Relaxed structures from a DFT study of a Si dangling bond (backed by three Si, a model of the Pb1 centre) near the interface of Si4O5N2 on Si(001)

They can include metastable forms and reference structures, such as a clean host or a free molecule. Learned potentials proposed many of the starting structures, and made any amorphous part.

A reaction's end (H6N22O54Si154, charge +1, net moment 1 μB), relaxed in r2SCAN:
236
Lattice="11.5491 0 0 0 11.5491 0 -0.5436 -0.5228 28.8671" pbc="T T T"
O 10.949 7.321 0.153
O 0.38 11.477 0.245
O 3.315 11.439 0.279
Si 10.264 11.472 0.477
Si 2.201 3.52 0.644
Si 9.3 3.864 0.559
O 5.141 6.008 0.566
Si 4.537 7.506 0.606
Si 4.972 11.282 0.598
Si 5.205 3.278 0.816
Si 1.844 0.045 0.954
Si 2.239 7.401 1.008
Si 9.494 7.462 0.985
H 1.794 10.04 1.259
Si 9.544 1.815 1.809
O 5.477 8.068 1.815
Si 9.548 9.598 1.923
Si 5.473 5.233 2.02
Si 5.505 1.46 2.131
Si 1.777 5.413 2.071
Si 9.377 5.533 2.216
Si 5.515 9.661 2.24
Si 1.835 1.854 2.311
Si 1.804 9.116 2.497
Si 7.585 1.726 3.273
Si 11.318 1.855 3.426
Si 11.379 5.537 3.444
Si 7.387 5.609 3.404
Si 7.602 9.651 3.36
Si 3.663 5.554 3.503
Si 11.291 9.464 3.515
Si 3.733 1.72 3.645
Si 3.711 9.585 3.734
Si 7.493 3.657 4.734
Si 7.489 7.611 4.69
Si 7.574 -0.077 4.806
Si 11.347 7.489 4.816
Si 11.361 11.449 4.795
Si 3.706 3.685 4.927
Si 11.364 3.693 4.883
Si 3.687 7.511 4.868
Si 3.628 11.452 5.065
Si 9.392 7.531 6.135
Si 1.745 3.677 6.24
Si 5.649 3.669 6.224
Si 9.399 3.693 6.176
Si 1.728 7.534 6.189
Si 5.636 7.559 6.179
Si 5.656 11.415 6.221
Si 9.463 11.429 6.192
Si 1.659 11.433 6.268
Si 9.412 5.628 7.543
Si 1.703 9.47 7.543
Si 9.438 9.471 7.515
Si 1.72 1.781 7.623
Si 5.623 1.759 7.595
Si 9.444 1.781 7.574
Si 1.74 5.625 7.579
Si 5.642 5.628 7.551
Si 5.612 9.476 7.557
Si 7.53 1.75 8.95
Si 3.678 1.75 8.926
Si 3.693 5.633 8.917
Si 11.348 5.631 8.927
Si 3.645 9.493 8.876
Si 7.533 9.485 8.915
Si 11.351 9.481 8.909
Si 11.356 1.776 8.962
Si 7.527 5.632 8.951
Si -0.178 -0.164 10.317
Si 3.657 -0.17 10.289
Si 7.52 -0.166 10.328
Si -0.181 3.695 10.296
Si 3.682 3.677 10.262
Si 7.516 3.68 10.275
Si -0.177 7.583 10.278
Si 3.657 7.594 10.259
Si 7.528 7.58 10.287
Si 9.431 3.644 11.619
Si 1.767 3.658 11.637
Si 5.594 3.685 11.632
Si 9.46 7.605 11.634
Si 5.579 7.66 11.615
Si 1.76 -0.172 11.691
Si 5.561 -0.163 11.669
Si 9.453 -0.158 11.688
Si 1.745 7.558 11.659
Si 9.477 5.613 12.847
Si 5.534 5.695 12.853
Si 5.561 1.759 13.021
Si 1.753 5.585 12.966
Si 1.744 1.755 13.062
Si 9.441 1.76 13.059
Si 1.802 9.461 13.084
Si 5.612 9.522 13.118
Si 9.447 9.492 13.081
Si 7.512 5.775 14.048
Si -0.216 5.436 14.253
Si 3.691 5.673 14.315
Si -0.186 1.708 14.444
Si 7.478 1.725 14.386
Si 3.672 1.812 14.442
Si -0.153 9.418 14.403
Si 3.711 9.459 14.535
Si 7.554 9.624 14.521
Si 7.327 3.859 15.291
Si -0.127 7.362 15.531
Si 7.526 7.548 15.597
Si -0.183 -0.239 15.813
Si 3.736 -0.101 15.823
Si -0.265 3.612 15.84
Si 3.61 3.807 15.753
Si 3.731 7.473 15.881
Si 7.622 -0.015 16.061
Si 9.067 3.857 16.754
Si 5.622 4.443 16.808
Si 9.485 7.082 16.78
Si 1.681 6.88 16.935
Si 1.747 0.173 17.032
H 1.728 1.672 17.041
Si 5.778 6.797 16.957
Si 1.701 4.372 17.071
Si 5.582 -0.044 17.319
N 9.286 5.427 17.416
Si 9.682 -0.042 17.48
O 8.305 2.756 17.783
O 1.364 7.845 18.235
O 5.365 10.107 18.215
N 5.655 1.34 18.438
O 6.044 3.951 18.353
N 9.772 7.632 18.419
O 10.248 1.116 18.531
O 6.281 6.97 18.515
O 9.47 10.233 18.466
Si 6.905 2.596 18.615
O 1.98 3.709 18.555
Si 9.701 6.004 18.952
Si 1.847 -0.056 19.369
Si 9.385 8.934 19.426
O 11.133 5.438 19.463
N 3.563 -0.106 19.622
O 3.414 8.664 19.565
Si 4.428 9.935 19.558
Si 1.806 8.373 19.693
Si 4.544 1.317 19.8
Si 7.136 7.057 19.892
Si 10.871 1.322 20.036
N 1.048 1.485 19.957
Si 1.925 3.037 20.034
N 7.798 8.66 20.02
O 7.409 2.316 20.118
N 8.487 5.92 20.131
N 1.186 9.989 20.064
N 3.488 2.524 20.574
O 1.357 7.099 20.685
O 7.56 -0.307 20.817
Si 0.448 5.698 20.817
O 10.368 9.024 20.768
O 5.41 9.699 20.821
O 10.603 -0.004 20.914
O 10.148 2.506 20.886
H 6.147 6.828 20.946
O 1.331 4.295 20.979
Si 7.015 9.739 21.075
Si 7.053 1.181 21.244
Si -0.107 10.194 21.184
N 5.371 1.157 21.355
Si 9.019 5.64 21.735
N 10.756 5.867 22.036
H 2.901 0.527 22.096
Si 3.881 1.616 22.076
O 8.632 4.154 22.238
Si 9.262 2.67 22.258
O 8.009 1.648 22.463
O 8.103 6.68 22.578
O 7.316 9.263 22.611
O 0.531 10.374 22.679
Si 7.229 7.809 23.319
O 5.639 7.422 23.374
O 10.2 2.447 23.549
O 3.944 2.06 23.649
H 1.391 4.903 23.715
Si 10.968 6.178 23.719
O 10.774 7.767 24.049
Si 1.01 10.891 24.163
H 7.085 4.378 24.343
N 0.878 5.515 24.337
O 2.518 -0.068 24.372
O 3.215 8.072 24.363
O 9.673 5.539 24.484
O 0.063 0.554 24.65
Si 4.705 7.506 24.691
Si 3.579 1.048 24.907
Si 10.496 1.677 24.93
N 7.834 7.747 24.926
N 0.879 9.483 25.13
N 7.122 4.949 25.178
Si 8.395 6.088 25.317
Si 10.9 8.763 25.325
O 4.914 0.283 25.416
O 4.605 6.023 25.382
O 9.789 9.926 25.433
O 9.204 0.94 25.581
Si 2.194 8.508 25.568
N 5.377 8.619 25.822
O 10.999 2.794 25.977
Si 1.367 5.577 25.991
Si 7.06 8.835 26.03
N 7.269 10.557 26.004
O 3.03 1.954 26.135
Si 5.744 5.147 26.169
Si 8.892 11.035 26.215
O 1.837 7.098 26.306
O 2.486 4.482 26.412
Si 5.939 -0.07 26.633
O 10.888 7.914 26.701
O 2.961 9.423 26.652
N 5.102 3.675 26.796
N 8.876 6.16 26.949
Si 3.409 3.288 27.007
N 0.02 5.261 27.024
Si 4.453 9.114 27.16
O 6.503 1.3 27.296
Si -0.389 3.618 27.344
O 6.297 6.042 27.424
Si 10.468 6.518 27.414
O 7.453 8.393 27.554
O 9.196 11.043 27.818
Si 6.088 2.754 27.916
Si 7.633 6.807 27.942
N 5.114 10.546 27.871
O 0.715 2.807 28.204
O 4.333 7.903 28.212
O 9.901 3.608 28.328
O 7.435 3.458 28.469
N 3.192 2.967 28.728

A reaction's end (H6N22O54Si154, charge +1, net moment 1 μB), relaxed in r2SCAN:
236
Lattice="11.5491 0 0 0 11.5491 0 -0.5436 -0.5228 28.8671" pbc="T T T"
O 10.963 7.306 0.162
O 3.297 11.34 0.323
O 0.395 11.374 0.293
Si 2.256 3.192 0.452
Si 10.295 11.43 0.488
Si 9.332 3.841 0.578
O 4.988 6.008 0.561
Si 4.491 7.547 0.6
Si 4.948 11.249 0.611
Si 5.254 3.279 0.812
Si 9.506 7.466 0.993
Si 2.193 7.664 0.988
Si 1.838 11.344 1.113
H 1.791 4.657 1.171
Si 9.546 1.79 1.809
O 5.477 8.051 1.801
Si 9.543 9.594 1.949
Si 5.415 5.256 2.002
Si 5.507 1.453 2.122
Si 9.338 5.54 2.215
Si 1.829 1.793 2.272
Si 1.723 5.818 2.28
Si 5.513 9.641 2.262
Si 1.782 9.446 2.393
Si 7.583 1.723 3.273
Si 11.32 1.888 3.413
Si 7.344 5.624 3.396
Si 7.595 9.644 3.371
Si 11.286 5.601 3.521
Si 11.305 9.486 3.525
Si 3.726 1.742 3.623
Si 3.672 5.577 3.563
Si 3.684 9.569 3.729
Si 7.475 3.665 4.723
Si 7.473 7.618 4.704
Si 7.566 -0.074 4.811
Si 11.35 -0.074 4.793
Si 3.685 3.682 4.941
Si 11.359 3.709 4.891
Si 3.686 7.542 4.906
Si 11.315 7.555 4.865
Si 3.627 -0.092 5.041
Si 9.455 -0.094 6.195
Si 5.638 3.681 6.226
Si 9.383 3.711 6.174
Si 1.716 7.55 6.208
Si 5.631 7.574 6.205
Si 9.364 7.555 6.167
Si 5.644 11.434 6.218
Si 1.658 -0.098 6.255
Si 1.731 3.691 6.257
Si 1.696 9.495 7.547
Si 9.422 9.502 7.528
Si 1.71 1.788 7.626
Si 5.613 1.772 7.598
Si 9.429 1.802 7.578
Si 1.73 5.64 7.592
Si 5.635 5.637 7.561
Si 9.4 5.64 7.552
Si 5.604 9.5 7.565
Si 3.669 1.764 8.93
Si 3.686 5.644 8.925
Si 11.338 5.641 8.935
Si 3.636 9.51 8.882
Si 7.52 9.51 8.927
Si 11.342 9.498 8.912
Si 7.518 1.767 8.957
Si 11.345 1.788 8.963
Si 7.517 5.64 8.961
Si -0.188 -0.15 10.321
Si 3.649 -0.156 10.294
Si 7.509 -0.145 10.339
Si -0.188 3.704 10.301
Si 3.674 3.688 10.269
Si 7.507 3.692 10.287
Si -0.184 7.597 10.278
Si 3.65 7.608 10.26
Si 7.519 7.595 10.287
Si 1.76 3.667 11.642
Si 5.585 3.696 11.64
Si 9.425 3.653 11.625
Si 9.452 7.616 11.633
Si 5.572 7.671 11.616
Si 1.753 -0.161 11.694
Si 5.551 -0.149 11.677
Si 9.445 -0.145 11.693
Si 1.738 7.568 11.659
Si 9.472 5.624 12.848
Si 5.527 5.707 12.856
Si 5.553 1.77 13.028
Si 1.748 5.596 12.968
Si 1.739 1.764 13.066
Si 9.435 1.77 13.064
Si 1.797 9.469 13.083
Si 5.606 9.531 13.12
Si 9.441 9.501 13.08
Si 7.507 5.786 14.049
Si -0.221 5.445 14.253
Si 3.686 5.682 14.318
Si -0.19 1.714 14.447
Si 7.473 1.733 14.388
Si 3.665 1.819 14.447
Si -0.158 9.423 14.4
Si 3.705 9.463 14.534
Si 7.549 9.628 14.52
Si 7.323 3.868 15.29
Si -0.13 7.37 15.532
Si 7.523 7.555 15.602
Si -0.187 -0.237 15.809
Si 3.729 -0.098 15.823
Si -0.267 3.619 15.838
Si 3.606 3.815 15.754
Si 3.728 7.48 15.885
Si 7.619 -0.013 16.056
Si 9.066 3.864 16.749
Si 5.619 4.448 16.808
Si 9.483 7.088 16.782
Si 1.676 6.889 16.938
Si 1.741 0.171 17.032
H 1.72 1.67 17.048
Si 5.775 6.801 16.962
Si 1.697 4.381 17.07
Si 5.582 -0.048 17.31
N 9.287 5.431 17.416
Si 9.679 -0.045 17.474
O 8.306 2.758 17.774
O 1.359 7.853 18.239
O 5.37 10.106 18.213
N 5.655 1.342 18.421
O 6.045 3.951 18.352
N 9.775 7.634 18.422
O 10.252 1.116 18.517
O 6.283 6.964 18.52
O 9.464 10.234 18.465
Si 6.906 2.595 18.603
O 1.978 3.713 18.55
Si 9.708 6.005 18.951
Si 1.847 -0.058 19.369
Si 9.384 8.936 19.428
O 11.141 5.44 19.46
N 3.564 -0.108 19.612
O 3.415 8.664 19.563
Si 4.431 9.934 19.555
Si 1.807 8.376 19.697
Si 4.546 1.315 19.78
Si 7.142 7.049 19.895
Si 10.872 1.326 20.02
N 1.05 1.487 19.952
Si 1.929 3.036 20.027
N 7.8 8.652 20.023
O 7.413 2.306 20.104
N 8.496 5.915 20.133
N 1.189 9.992 20.077
N 3.493 2.522 20.56
O 1.364 7.098 20.687
O 7.565 -0.317 20.814
Si 0.457 5.696 20.815
O 10.367 9.031 20.771
O 5.411 9.695 20.82
O 10.6 0.003 20.902
O 10.143 2.512 20.861
O 1.34 4.293 20.977
H 6.156 6.817 20.951
Si 7.016 9.732 21.076
Si 7.054 1.173 21.23
Si -0.112 10.203 21.188
N 5.374 1.147 21.333
Si 9.032 5.634 21.735
N 10.769 5.86 22.036
H 2.898 0.528 22.079
Si 3.888 1.608 22.055
Si 9.264 2.659 22.238
O 8.647 4.149 22.244
O 8.004 1.648 22.449
O 8.121 6.675 22.582
O 7.319 9.256 22.613
O 0.506 10.398 22.69
Si 7.243 7.802 23.322
O 5.655 7.407 23.377
O 10.216 2.394 23.51
O 3.975 2.037 23.629
H 1.418 4.908 23.71
Si 10.985 6.17 23.718
O 10.789 7.758 24.046
Si 1.01 10.894 24.174
H 7.099 4.387 24.339
N 0.894 5.502 24.339
O 2.529 -0.082 24.354
O 3.227 8.055 24.357
O 9.696 5.531 24.489
O 0.087 0.563 24.703
Si 4.72 7.499 24.691
Si 3.602 1.023 24.88
Si 10.476 1.661 24.917
N 7.851 7.739 24.93
N 0.888 9.473 25.124
N 7.146 4.949 25.178
Si 8.419 6.083 25.321
Si 10.913 8.748 25.327
O 4.929 0.26 25.412
O 4.63 6.019 25.392
O 9.799 9.906 25.444
O 9.191 0.909 25.558
Si 2.205 8.499 25.56
N 5.389 8.617 25.817
O 10.879 2.834 25.948
Si 1.391 5.567 25.99
Si 7.071 8.822 26.034
N 7.28 10.542 26.025
O 3.052 1.953 26.088
Si 5.773 5.148 26.173
Si 8.903 11.015 26.227
O 1.853 7.089 26.304
O 2.523 4.478 26.4
Si 5.944 -0.088 26.643
O 2.97 9.421 26.636
O 10.909 7.887 26.696
N 5.144 3.663 26.781
Si 3.458 3.276 26.949
N 0.053 5.239 27.038
N 8.897 6.139 26.956
Si 4.457 9.114 27.152
O 6.506 1.285 27.299
Si -0.385 3.599 27.323
Si 10.49 6.499 27.423
O 6.316 6.011 27.454
O 7.464 8.373 27.555
O 9.23 11.041 27.824
Si 6.14 2.753 27.907
N 5.105 10.541 27.878
O 0.764 2.686 28.03
Si 7.654 6.792 27.952
O 4.35 7.89 28.188
O 7.526 3.428 28.403
O 10.027 3.601 28.449
N 3.248 2.882 28.665

A reaction's end (H6N22O54Si154, charge +1, net moment 1 μB), relaxed in r2SCAN:
236
Lattice="11.5491 0 0 0 11.5491 0 -0.5436 -0.5228 28.8671" pbc="T T T"
O 10.911 7.292 0.164
O 0.395 11.35 0.315
O 3.305 11.328 0.342
Si 10.298 11.421 0.496
Si 2.194 3.555 0.647
Si 9.296 3.846 0.562
O 5.151 6.021 0.597
Si 4.951 11.257 0.621
Si 4.578 7.535 0.651
Si 5.192 3.279 0.816
Si 9.466 7.447 0.997
Si 2.276 7.585 1.009
Si 1.845 11.351 1.126
Si 9.559 1.792 1.814
O 5.557 8.073 1.84
Si 5.471 5.231 2.038
Si 1.793 5.525 2.027
Si 9.546 9.578 1.962
Si 5.49 1.46 2.141
Si 1.833 1.831 2.243
Si 9.378 5.517 2.228
Si 5.535 9.661 2.294
Si 1.815 9.413 2.384
Si 7.586 1.72 3.267
Si 11.349 1.86 3.414
Si 7.391 5.599 3.417
Si 11.402 5.556 3.425
Si 7.617 9.653 3.396
Si 3.648 5.552 3.505
Si 11.332 9.459 3.512
Si 3.698 1.721 3.63
Si 3.683 9.562 3.742
Si 7.496 3.649 4.74
Si 7.498 7.607 4.706
Si 7.583 -0.067 4.824
Si 11.356 7.498 4.812
Si 11.361 11.446 4.79
Si 3.697 3.683 4.922
Si 11.376 3.704 4.865
Si 3.699 7.505 4.878
Si 3.642 11.442 5.057
Si 9.406 7.533 6.135
Si 9.475 -0.105 6.198
Si 1.744 3.681 6.239
Si 5.643 3.669 6.218
Si 9.413 3.699 6.167
Si 1.734 7.534 6.186
Si 5.641 7.554 6.185
Si 5.659 11.426 6.225
Si 1.665 -0.114 6.257
Si 9.419 5.63 7.54
Si 1.712 9.473 7.538
Si 9.445 9.477 7.511
Si 1.724 1.781 7.617
Si 5.624 1.767 7.598
Si 9.455 1.794 7.575
Si 1.744 5.627 7.579
Si 5.644 5.625 7.553
Si 5.617 9.48 7.553
Si 3.679 1.753 8.925
Si 7.536 1.76 8.945
Si 3.697 5.635 8.916
Si 7.533 5.632 8.947
Si 11.353 5.634 8.925
Si 3.651 9.496 8.873
Si 7.538 9.49 8.91
Si 11.356 9.486 8.903
Si 11.363 1.779 8.961
Si -0.172 -0.161 10.311
Si 3.66 -0.167 10.286
Si 7.524 -0.159 10.319
Si -0.174 3.698 10.293
Si 3.682 3.68 10.261
Si 7.52 3.685 10.274
Si -0.172 7.587 10.271
Si 3.66 7.596 10.254
Si 7.531 7.582 10.278
Si 9.437 3.646 11.616
Si 1.77 3.661 11.637
Si 5.597 3.688 11.629
Si 9.462 7.609 11.627
Si 5.584 7.662 11.611
Si 1.763 -0.17 11.689
Si 5.567 -0.159 11.664
Si 9.457 -0.155 11.68
Si 1.748 7.563 11.655
Si 9.481 5.616 12.839
Si 5.533 5.697 12.848
Si 5.563 1.762 13.016
Si 1.755 5.591 12.961
Si 1.747 1.757 13.058
Si 9.444 1.761 13.052
Si 1.805 9.464 13.081
Si 5.615 9.525 13.111
Si 9.449 9.496 13.073
Si 7.516 5.777 14.044
Si -0.214 5.44 14.251
Si 3.691 5.677 14.313
Si -0.184 1.709 14.442
Si 7.482 1.726 14.383
Si 3.673 1.814 14.44
Si -0.153 9.422 14.401
Si 3.713 9.463 14.53
Si 7.557 9.627 14.516
Si 7.326 3.86 15.285
Si -0.125 7.365 15.528
Si 7.528 7.551 15.59
Si 3.611 3.809 15.748
Si -0.182 -0.236 15.811
Si 3.734 -0.098 15.82
Si -0.262 3.615 15.834
Si 3.733 7.478 15.877
Si 7.621 -0.013 16.059
Si 9.065 3.859 16.753
Si 5.623 4.447 16.803
Si 9.486 7.084 16.78
Si 1.682 6.883 16.935
Si 1.747 0.174 17.033
H 1.726 1.673 17.036
Si 5.78 6.802 16.952
Si 1.703 4.373 17.073
Si 5.579 -0.041 17.319
N 9.286 5.428 17.412
Si 9.683 -0.04 17.484
O 8.302 2.758 17.778
O 1.363 7.849 18.231
O 5.361 10.109 18.211
O 6.043 3.954 18.346
N 5.649 1.344 18.434
N 9.77 7.633 18.416
O 10.243 1.119 18.533
O 6.284 6.974 18.506
O 9.471 10.231 18.461
Si 6.901 2.598 18.613
O 1.981 3.706 18.552
Si 9.698 6.004 18.952
Si 1.844 -0.056 19.372
Si 9.383 8.934 19.427
O 11.131 5.44 19.458
N 3.56 -0.106 19.617
O 3.412 8.664 19.56
Si 4.426 9.935 19.556
Si 1.803 8.373 19.693
Si 4.539 1.319 19.801
Si 7.133 7.059 19.891
Si 10.866 1.322 20.041
N 1.044 1.485 19.955
Si 1.922 3.036 20.036
N 7.795 8.661 20.016
O 7.405 2.317 20.114
N 8.48 5.919 20.125
N 1.183 9.989 20.06
N 3.483 2.523 20.576
O 1.353 7.098 20.679
O 7.557 -0.305 20.806
Si 0.441 5.698 20.82
O 10.368 9.023 20.766
O 5.409 9.7 20.816
O 10.599 -0.008 20.912
O 10.144 2.503 20.893
H 6.135 6.83 20.936
O 1.321 4.292 20.975
Si 7.014 9.742 21.073
Si 7.049 1.181 21.241
Si -0.107 10.192 21.187
N 5.368 1.156 21.351
Si 9.008 5.643 21.733
N 10.744 5.868 22.03
H 2.899 0.524 22.094
Si 3.88 1.612 22.081
O 8.619 4.154 22.228
Si 9.253 2.672 22.264
O 8.001 1.647 22.461
O 8.093 6.693 22.561
O 7.317 9.272 22.608
O 0.535 10.372 22.676
Si 7.227 7.818 23.321
O 5.638 7.432 23.37
O 10.182 2.452 23.559
O 3.949 2.05 23.653
H 1.239 4.715 23.745
Si 10.957 6.163 23.718
O 10.798 7.748 24.072
Si 1.007 10.893 24.165
H 7.067 4.386 24.335
N 0.858 5.463 24.31
O 3.224 8.1 24.341
O 2.516 -0.068 24.373
O 9.644 5.536 24.462
O 0.057 0.559 24.632
Si 4.703 7.519 24.687
Si 3.58 1.04 24.917
Si 10.489 1.675 24.938
N 7.832 7.751 24.925
N 0.875 9.49 25.133
N 7.105 4.954 25.17
Si 8.381 6.087 25.317
Si 10.903 8.759 25.343
O 4.914 0.274 25.427
O 4.595 6.034 25.377
O 9.786 9.92 25.432
Si 2.193 8.507 25.547
O 9.208 0.932 25.6
N 5.376 8.625 25.825
O 11.003 2.792 25.976
Si 1.346 5.554 25.963
Si 7.059 8.836 26.037
N 7.273 10.558 26.028
O 3.027 1.95 26.138
Si 5.728 5.15 26.164
O 1.806 7.081 26.219
Si 8.901 11.025 26.236
O 2.472 4.473 26.4
Si 5.934 -0.076 26.654
O 10.876 7.92 26.723
O 2.954 9.381 26.665
N 5.093 3.676 26.794
N 8.865 6.156 26.946
Si 3.4 3.289 27.007
N 0.003 5.261 27.012
Si 4.451 9.106 27.172
O 6.495 1.302 27.305
Si -0.399 3.622 27.344
O 6.286 6.035 27.421
Si 10.454 6.515 27.423
O 7.45 8.385 27.557
O 9.23 11.022 27.834
Si 6.077 2.757 27.92
Si 7.62 6.797 27.945
N 5.098 10.545 27.885
O 0.712 2.832 28.205
O 4.379 7.898 28.229
O 9.884 3.598 28.319
O 7.422 3.454 28.486
H 1.206 7.314 28.527
N 3.186 2.984 28.73

A reaction's end (H6N22O54Si154, charge +1, net moment 1 μB), relaxed in r2SCAN:
236
Lattice="11.5491 0 0 0 11.5491 0 -0.5436 -0.5228 28.8671" pbc="T T T"
O 10.93 7.345 0.163
O 0.364 11.329 0.332
O 3.303 11.417 0.275
Si 10.267 11.442 0.499
Si 2.201 3.545 0.636
Si 9.299 3.857 0.553
O 5.22 5.999 0.563
Si 4.597 7.488 0.575
Si 4.943 11.279 0.592
Si 5.203 3.275 0.811
Si 2.296 7.445 0.874
Si 9.467 7.452 0.987
Si 1.846 11.401 1.067
Si 9.542 1.806 1.804
O 5.481 8.06 1.823
Si 9.429 9.594 1.927
Si 5.493 5.221 2.025
Si 1.789 5.49 2.033
Si 5.491 1.452 2.124
Si 2.077 9.367 2.134
Si 1.831 1.833 2.233
Si 9.373 5.524 2.215
Si 5.466 9.652 2.252
H 0.587 9.045 2.537
Si 7.576 1.721 3.262
Si 11.339 1.885 3.39
Si 7.391 5.597 3.417
Si 11.387 5.559 3.417
Si 7.53 9.639 3.394
Si 3.662 5.551 3.484
Si 3.699 1.718 3.615
Si 11.048 9.466 3.636
Si 3.68 9.53 3.779
Si 7.491 3.644 4.736
Si 7.466 7.595 4.709
Si 7.559 -0.071 4.81
Si 11.375 -0.055 4.781
Si 11.324 7.466 4.845
Si 3.697 3.677 4.907
Si 11.371 3.709 4.863
Si 3.678 7.472 4.884
Si 3.622 11.45 5.041
Si 1.743 3.68 6.23
Si 5.636 3.664 6.215
Si 9.405 3.692 6.164
Si 1.72 7.53 6.199
Si 5.619 7.542 6.198
Si 9.367 7.52 6.157
Si 5.64 11.415 6.22
Si 9.459 11.424 6.183
Si 1.665 11.427 6.265
Si 1.697 9.469 7.546
Si 9.433 9.47 7.518
Si 1.713 1.782 7.614
Si 5.611 1.758 7.592
Si 9.448 1.781 7.566
Si 1.728 5.618 7.583
Si 5.633 5.612 7.56
Si 9.4 5.612 7.553
Si 5.603 9.474 7.556
Si 3.669 1.749 8.924
Si 7.526 1.746 8.939
Si 3.683 5.628 8.921
Si 11.34 5.624 8.933
Si 3.639 9.492 8.879
Si 7.524 9.485 8.915
Si 11.345 9.479 8.912
Si 11.354 1.772 8.96
Si 7.516 5.62 8.959
Si -0.182 -0.166 10.317
Si 3.65 -0.17 10.29
Si 7.515 -0.165 10.325
Si -0.187 3.688 10.299
Si 3.672 3.672 10.265
Si 7.512 3.669 10.278
Si -0.183 7.58 10.279
Si 3.651 7.591 10.259
Si 7.522 7.577 10.284
Si 9.426 3.638 11.622
Si 1.76 3.653 11.641
Si 5.588 3.679 11.632
Si 9.454 7.602 11.634
Si 5.574 7.658 11.614
Si 1.756 -0.175 11.693
Si 5.557 -0.163 11.668
Si 9.448 -0.159 11.687
Si 1.74 7.556 11.66
Si 9.473 5.609 12.846
Si 5.531 5.691 12.851
Si 5.556 1.755 13.024
Si 1.748 5.583 12.967
Si 1.74 1.752 13.066
Si 9.437 1.756 13.062
Si 1.798 9.459 13.085
Si 5.609 9.52 13.117
Si 9.442 9.49 13.08
Si 7.509 5.773 14.047
Si -0.221 5.434 14.253
Si 3.688 5.67 14.313
Si -0.189 1.705 14.447
Si 7.474 1.722 14.388
Si 3.668 1.809 14.444
Si -0.157 9.417 14.403
Si 3.708 9.457 14.534
Si 7.551 9.623 14.52
Si 7.324 3.857 15.291
Si -0.129 7.361 15.531
Si 7.524 7.546 15.596
Si -0.185 -0.241 15.815
Si 3.734 -0.103 15.825
Si -0.267 3.61 15.841
Si 3.608 3.806 15.753
Si 3.73 7.471 15.88
Si 7.621 -0.017 16.063
Si 9.065 3.857 16.754
Si 5.62 4.442 16.807
Si 9.484 7.082 16.781
Si 1.679 6.88 16.936
Si 1.746 0.17 17.034
H 1.726 1.669 17.041
Si 5.777 6.796 16.957
Si 1.699 4.372 17.071
Si 5.581 -0.045 17.319
N 9.286 5.426 17.416
Si 9.682 -0.044 17.482
O 8.303 2.755 17.782
O 1.365 7.847 18.234
O 5.364 10.105 18.215
N 5.654 1.339 18.437
O 6.041 3.95 18.352
N 9.774 7.631 18.419
O 10.247 1.115 18.532
O 6.283 6.969 18.514
O 9.473 10.231 18.467
Si 6.903 2.596 18.614
O 1.98 3.707 18.553
Si 9.704 6.003 18.951
Si 1.847 -0.058 19.371
Si 9.388 8.933 19.428
O 11.135 5.437 19.462
N 3.563 -0.108 19.622
O 3.415 8.662 19.564
Si 4.429 9.934 19.559
Si 1.807 8.373 19.693
Si 4.544 1.316 19.8
Si 7.138 7.056 19.892
Si 10.87 1.321 20.037
N 1.048 1.484 19.957
Si 1.926 3.035 20.034
N 7.8 8.659 20.019
O 7.407 2.319 20.118
N 8.489 5.919 20.13
N 1.187 9.988 20.067
N 3.489 2.524 20.573
O 1.36 7.098 20.683
O 7.561 -0.304 20.809
Si 0.451 5.697 20.817
O 10.371 9.024 20.771
O 5.413 9.699 20.82
O 10.604 -0.005 20.915
O 10.148 2.505 20.887
H 6.148 6.826 20.944
O 1.331 4.293 20.978
Si 7.018 9.742 21.072
Si 7.052 1.182 21.242
Si -0.105 10.194 21.188
N 5.372 1.156 21.354
Si 9.023 5.642 21.734
N 10.76 5.871 22.035
H 2.9 0.532 22.098
Si 3.884 1.618 22.077
O 8.635 4.155 22.237
Si 9.261 2.67 22.258
O 8.007 1.649 22.462
O 8.109 6.687 22.571
O 7.324 9.271 22.608
O 0.534 10.379 22.683
Si 7.237 7.816 23.314
O 5.647 7.429 23.365
O 10.197 2.444 23.549
O 3.953 2.062 23.649
H 1.358 4.853 23.731
Si 10.974 6.182 23.718
O 10.791 7.769 24.06
Si 1.018 10.899 24.166
H 7.103 4.38 24.331
N 0.881 5.512 24.332
O 2.529 -0.064 24.374
O 3.224 8.085 24.357
O 9.676 5.543 24.475
O 0.075 0.566 24.651
Si 4.714 7.518 24.682
Si 3.587 1.052 24.91
Si 10.503 1.685 24.935
N 7.845 7.753 24.92
N 0.89 9.493 25.136
N 7.129 4.954 25.163
Si 8.401 6.093 25.312
Si 10.913 8.771 25.333
O 4.924 0.289 25.422
O 4.611 6.033 25.37
O 9.799 9.934 25.433
O 9.222 0.946 25.604
Si 2.204 8.514 25.567
N 5.391 8.637 25.805
O 11.003 2.816 25.967
Si 1.366 5.581 25.987
Si 7.074 8.844 26.022
N 7.284 10.567 26.013
O 3.034 1.961 26.134
Si 5.748 5.149 26.15
Si 8.908 11.038 26.229
O 1.835 7.102 26.291
O 2.488 4.489 26.405
Si 5.949 -0.064 26.64
O 10.893 7.93 26.713
O 2.975 9.404 26.666
N 5.106 3.681 26.786
N 8.883 6.165 26.944
Si 3.411 3.298 27.003
N 0.02 5.277 27.029
Si 4.477 9.119 27.154
O 6.514 1.309 27.297
Si -0.389 3.633 27.34
O 6.305 6.044 27.401
Si 10.469 6.535 27.422
O 7.462 8.396 27.547
O 9.22 11.031 27.832
Si 6.089 2.762 27.912
Si 7.633 6.808 27.93
N 5.121 10.552 27.875
O 0.723 2.829 28.189
O 4.419 7.899 28.2
O 9.902 3.61 28.326
O 7.434 3.468 28.468
N 3.196 2.994 28.725
